Relaxed structures from a DFT study of these cases:
- Re (P63/mmc)
- pseudomorphic Re on bare MgO(100)

They can include metastable forms and reference structures, such as a clean host or a free molecule. Learned potentials proposed many of the starting structures, and made any amorphous part.

Whole layers (Mg3O3Re, net moment 0.5 μB), relaxed in r2SCAN+rVV10 with the first 2 atoms held:
7
Lattice="2.9664 0 0 0 2.9664 0 0 0 26.2" pbc="T T F"
O 0 0 2
Mg 1.483 1.483 2.04
Mg 0 0 4.108
O 1.483 1.483 4.131
O 0 0 6.176
Mg 1.483 1.483 6.291
Re 0 0 8.281

Whole layers (Mg3O3Re, net moment 3.3 μB), relaxed in r2SCAN+rVV10 with the first 2 atoms held:
7
Lattice="2.9664 0 0 0 2.9664 0 0 0 26.2" pbc="T T F"
O 0 0 2
Mg 1.483 1.483 2.04
Mg 0 0 4.119
O 1.483 1.483 4.122
O 0 0 6.233
Mg 1.483 1.483 6.215
Re 1.483 1.483 9.498

Whole layers (Mg3O3Re, net moment 2.7 μB), relaxed in r2SCAN+rVV10 with the first 2 atoms held:
7
Lattice="2.9664 0 0 0 2.9664 0 0 0 26.2" pbc="T T F"
O 0 0 2
Mg 1.483 1.483 2.04
Mg 0 0 4.117
O 1.483 1.483 4.125
O 0 0 6.223
Mg 1.483 1.483 6.233
Re 1.483 0 8.901

Whole layers (Mg3O3Re), relaxed in PBEsol with the first 2 atoms held:
7
Lattice="2.9664 0 0 0 2.9664 0 0 0 26.2" pbc="T T F"
O 0 0 2
Mg 1.483 1.483 2.04
Mg 0 0 4.12
O 1.483 1.483 4.15
O 0 0 6.209
Mg 1.483 1.483 6.326
Re 0 0 8.293

Whole layers (Mg3O3Re), relaxed in rev-vdW-DF2 with the first 2 atoms held:
7
Lattice="2.9664 0 0 0 2.9664 0 0 0 26.2" pbc="T T F"
O 0 0 2
Mg 1.483 1.483 2.04
Mg 0 0 4.134
O 1.483 1.483 4.168
O 0 0 6.242
Mg 1.483 1.483 6.352
Re 0 0 8.356

Whole layers (Mg3O3Re2), relaxed in r2SCAN+rVV10 with the first 2 atoms held:
8
Lattice="2.9664 0 0 0 2.9664 0 0 0 26.2" pbc="T T F"
O 0 0 2
Mg 1.483 1.483 2.04
Mg 0 0 4.111
O 1.483 1.483 4.129
O 0 0 6.186
Mg 1.483 1.483 6.269
Re 0 0 8.464
Re 1.483 1.483 9.819

Whole layers (Mg3O3Re2), relaxed in r2SCAN+rVV10 with the first 2 atoms held:
8
Lattice="2.9664 0 0 0 2.9664 0 0 0 26.2" pbc="T T F"
O 0 0 2
Mg 1.483 1.483 2.04
Mg 0 0 4.118
O 1.483 1.483 4.125
O 0 0 6.233
Mg 1.483 1.483 6.227
Re 1.483 0 8.935
Re 0 1.483 10.262

Whole layers (Mg3O3Re2), relaxed in r2SCAN+rVV10 with the first 2 atoms held:
8
Lattice="2.9664 0 0 0 2.9664 0 0 0 26.2" pbc="T T F"
O 0 0 2
Mg 1.483 1.483 2.04
Mg 0 0 4.12
O 1.483 1.483 4.123
O 0 0 6.238
Mg 1.483 1.483 6.212
Re 1.483 1.483 9.754
Re 0 0 11.065

Whole layers (Mg3O3Re2), relaxed in PBEsol with the first 2 atoms held:
8
Lattice="2.9664 0 0 0 2.9664 0 0 0 26.2" pbc="T T F"
O 0 0 2
Mg 1.483 1.483 2.04
Mg 0 0 4.123
O 1.483 1.483 4.143
O 0 0 6.213
Mg 1.483 1.483 6.303
Re 0 0 8.482
Re 1.483 1.483 9.839

Whole layers (Mg3O3Re2), relaxed in rev-vdW-DF2 with the first 2 atoms held:
8
Lattice="2.9664 0 0 0 2.9664 0 0 0 26.2" pbc="T T F"
O 0 0 2
Mg 1.483 1.483 2.04
Mg 0 0 4.14
O 1.483 1.483 4.16
O 0 0 6.246
Mg 1.483 1.483 6.329
Re 0 0 8.558
Re 1.483 1.483 9.933

Whole layers (Mg3O3Re3), relaxed in r2SCAN+rVV10 with the first 2 atoms held:
9
Lattice="2.9664 0 0 0 2.9664 0 0 0 26.2" pbc="T T F"
O 0 0 2
Mg 1.483 1.483 2.04
Mg 0 0 4.11
O 1.483 1.483 4.13
O 0 0 6.177
Mg 1.483 1.483 6.277
Re 0 0 8.351
Re 1.483 1.483 10.008
Re 0 0 11.497

Whole layers (Mg3O3Re3), relaxed in r2SCAN+rVV10 with the first 2 atoms held:
9
Lattice="2.9664 0 0 0 2.9664 0 0 0 26.2" pbc="T T F"
O 0 0 2
Mg 1.483 1.483 2.04
Mg 0 0 4.117
O 1.483 1.483 4.125
O 0 0 6.232
Mg 1.483 1.483 6.231
Re 1.483 0 8.866
Re 0 1.483 10.419
Re 1.483 0 11.927

Whole layers (Mg3O3Re3), relaxed in r2SCAN+rVV10 with the first 2 atoms held:
9
Lattice="2.9664 0 0 0 2.9664 0 0 0 26.2" pbc="T T F"
O 0 0 2
Mg 1.483 1.483 2.04
Mg 0 0 4.12
O 1.483 1.483 4.122
O 0 0 6.238
Mg 1.483 1.483 6.21
Re 1.483 1.483 9.983
Re 0 0 11.501
Re 1.483 1.483 13.028

Whole layers (Mg3O3Re3), relaxed in r2SCAN+rVV10 with the first 2 atoms held:
9
Lattice="2.9664 0 0 0 2.9664 0 0 0 26.2" pbc="T T F"
O 0 0 2
Mg 1.483 1.483 2.04
Mg 2.965 0 4.109
O 1.482 1.483 4.13
O 2.965 2.964 6.177
Mg 1.481 1.483 6.276
Re 2.958 0.005 8.358
Re 1.599 1.365 9.993
Re 0.005 2.955 11.512

Whole layers (Mg3O3Re3), relaxed in r2SCAN+rVV10 with the first 2 atoms held:
9
Lattice="2.9664 0 0 0 2.9664 0 0 0 26.2" pbc="T T F"
O 0 0 2
Mg 1.483 1.483 2.04
Mg 2.966 0 4.11
O 1.483 1.484 4.13
O 2.963 2.965 6.177
Mg 1.482 1.483 6.276
Re 0.003 0.006 8.358
Re 1.362 1.368 9.995
Re 2.954 2.957 11.512

Whole layers (Mg3O3Re3), relaxed in PBEsol with the first 2 atoms held:
9
Lattice="2.9664 0 0 0 2.9664 0 0 0 26.2" pbc="T T F"
O 0 0 2
Mg 1.483 1.483 2.04
Mg 0 0.002 4.124
O 1.483 1.485 4.145
O 2.965 0 6.206
Mg 1.483 1.485 6.313
Re 2.965 0.01 8.37
Re 1.484 1.347 10.026
Re 2.965 2.945 11.525

Whole layers (Mg3O3Re3), relaxed in rev-vdW-DF2 with the first 2 atoms held:
9
Lattice="2.9664 0 0 0 2.9664 0 0 0 26.2" pbc="T T F"
O 0 0 2
Mg 1.483 1.483 2.04
Mg 0 2.966 4.14
O 1.483 1.483 4.16
O 2.964 2.963 6.237
Mg 1.482 1.481 6.34
Re 0.004 0.003 8.433
Re 1.38 1.384 10.12
Re 2.948 2.948 11.664
